Relaxed crystal structures

TlMgAsO4·6H2O (Pmn21), relaxed in r2SCAN+rVV10:
{"group": "Pmn2_1", "cell": {"a": 6.921, "b": 6.157, "c": 11.236}, "sites": [["Tl", "2a", 0, 0.1324, -0.0014], ["Mg", "2a", 0, 0.1169, 0.6564], ["H", "2a", 0, 0.6674, 0.6252], ["H", "2a", 0, 0.7771, 0.4967], ["H", "4b", 0.1148, 0.4952, 0.7736], ["H", "4b", 0.1774, 0.6901, 0.0835], ["H", "4b", 0.1799, 0.8934, 0.3052], ["H", "4b", 0.204, 0.2812, 0.465], ["H", "4b", 0.2417, 0.8669, 0.7891], ["As", "2a", 0, 0.5115, 0.2854], ["O", "2a", 0, 0.4312, 0.7324], ["O", "2a", 0, 0.5431, 0.1366], ["O", "2a", 0, 0.7589, 0.3524], ["O", "2a", 0, 0.8068, 0.5839], ["O", "4b", 0.2013, 0.3791, 0.33], ["O", "4b", 0.2042, 0.0216, 0.7792], ["O", "4b", 0.2234, 0.2149, 0.5449]]}

MgO2 (Pa-3), relaxed in r2SCAN+rVV10:
{"group": "Pa-3", "cell": {"a": 4.821}, "sites": [["Mg", "4a", 0, 0, 0], ["O", "8c", 0.4109, 0.4109, 0.4109]]}

Mg3O(OH)4 (P-3m1), relaxed in r2SCAN+rVV10:
{"group": "P-3m1", "cell": {"a": 3.078, "c": 11.932}, "sites": [["Mg", "1a", 0, 0, 0], ["Mg", "2d", "1/3", "2/3", 0.3988], ["O", "1b", 0, 0, 0.5], ["O", "2d", "1/3", "2/3", 0.0878], ["O", "2d", "1/3", "2/3", 0.6889], ["H", "2d", "1/3", "2/3", 0.1681], ["H", "2d", "1/3", "2/3", 0.7693]]}

Mg4O3(OH)2 (P-3m1), relaxed in r2SCAN+rVV10:
{"group": "P-3m1", "cell": {"a": 3.014, "c": 11.917}, "sites": [["Mg", "2c", 0, 0, 0.304], ["Mg", "2d", "1/3", "2/3", 0.1011], ["O", "1a", 0, 0, 0], ["O", "2d", "1/3", "2/3", 0.3929], ["O", "2d", "1/3", "2/3", 0.7977], ["H", "2d", "1/3", "2/3", 0.4735]]}

Mg2As2O7 (C2/m), relaxed in r2SCAN+rVV10:
{"group": "C2/m", "cell": {"a": 6.538, "b": 8.498, "c": 4.761, "beta": 103.24}, "sites": [["Mg", "4g", 0, 0.3104, 0], ["As", "4i", 0.2354, 0, 0.4017], ["O", "2c", 0, 0, 0.5], ["O", "4i", 0.4033, 0, 0.7264], ["O", "8j", 0.2346, 0.1647, 0.2098]]}

Mg5O4(OH)2 (P-3m1), relaxed in r2SCAN+rVV10:
{"group": "P-3m1", "cell": {"a": 3.002, "c": 14.545}, "sites": [["Mg", "1a", 0, 0, 0], ["Mg", "2d", "1/3", "2/3", 0.1659], ["Mg", "2d", "1/3", "2/3", 0.6676], ["O", "2c", 0, 0, 0.2489], ["O", "2d", "1/3", "2/3", 0.4054], ["O", "2d", "1/3", "2/3", 0.9171], ["H", "2d", "1/3", "2/3", 0.4713]]}

Mg3O2(OH)2 (P-3m1), relaxed in r2SCAN+rVV10:
{"group": "P-3m1", "cell": {"a": 3.026, "c": 19.193}, "sites": [["Mg", "2c", 0, 0, 0.1214], ["Mg", "2d", "1/3", "2/3", 0.2473], ["Mg", "2d", "1/3", "2/3", 0.6268], ["O", "2c", 0, 0, 0.3101], ["O", "2d", "1/3", "2/3", 0.0664], ["O", "2d", "1/3", "2/3", 0.4282], ["O", "2d", "1/3", "2/3", 0.8155], ["H", "2d", "1/3", "2/3", 0.0164], ["H", "2d", "1/3", "2/3", 0.4781]]}

Mg(OH)2 (P-3m1), relaxed in r2SCAN+rVV10:
{"group": "P-3m1", "cell": {"a": 3.134, "c": 4.612}, "sites": [["Mg", "1a", 0, 0, 0], ["O", "2d", "1/3", "2/3", 0.2249], ["H", "2d", "1/3", "2/3", 0.4333]]}

Mg5O(OH)8 (P-3m1), relaxed in r2SCAN+rVV10:
{"group": "P-3m1", "cell": {"a": 3.101, "c": 21.171}, "sites": [["Mg", "1a", 0, 0, 0], ["Mg", "2c", 0, 0, 0.2188], ["Mg", "2d", "1/3", "2/3", 0.4431], ["O", "1b", 0, 0, 0.5], ["O", "2d", "1/3", "2/3", 0.0494], ["O", "2d", "1/3", "2/3", 0.268], ["O", "2d", "1/3", "2/3", 0.606], ["O", "2d", "1/3", "2/3", 0.8306], ["H", "2d", "1/3", "2/3", 0.0947], ["H", "2d", "1/3", "2/3", 0.3133], ["H", "2d", "1/3", "2/3", 0.6514], ["H", "2d", "1/3", "2/3", 0.876]]}

Mg2O(OH)2 (P-3m1), relaxed in r2SCAN+rVV10:
{"group": "P-3m1", "cell": {"a": 3.05, "c": 7.282}, "sites": [["Mg", "2d", "1/3", "2/3", 0.1662], ["O", "1a", 0, 0, 0], ["O", "2d", "1/3", "2/3", 0.6897], ["H", "2d", "1/3", "2/3", 0.558]]}
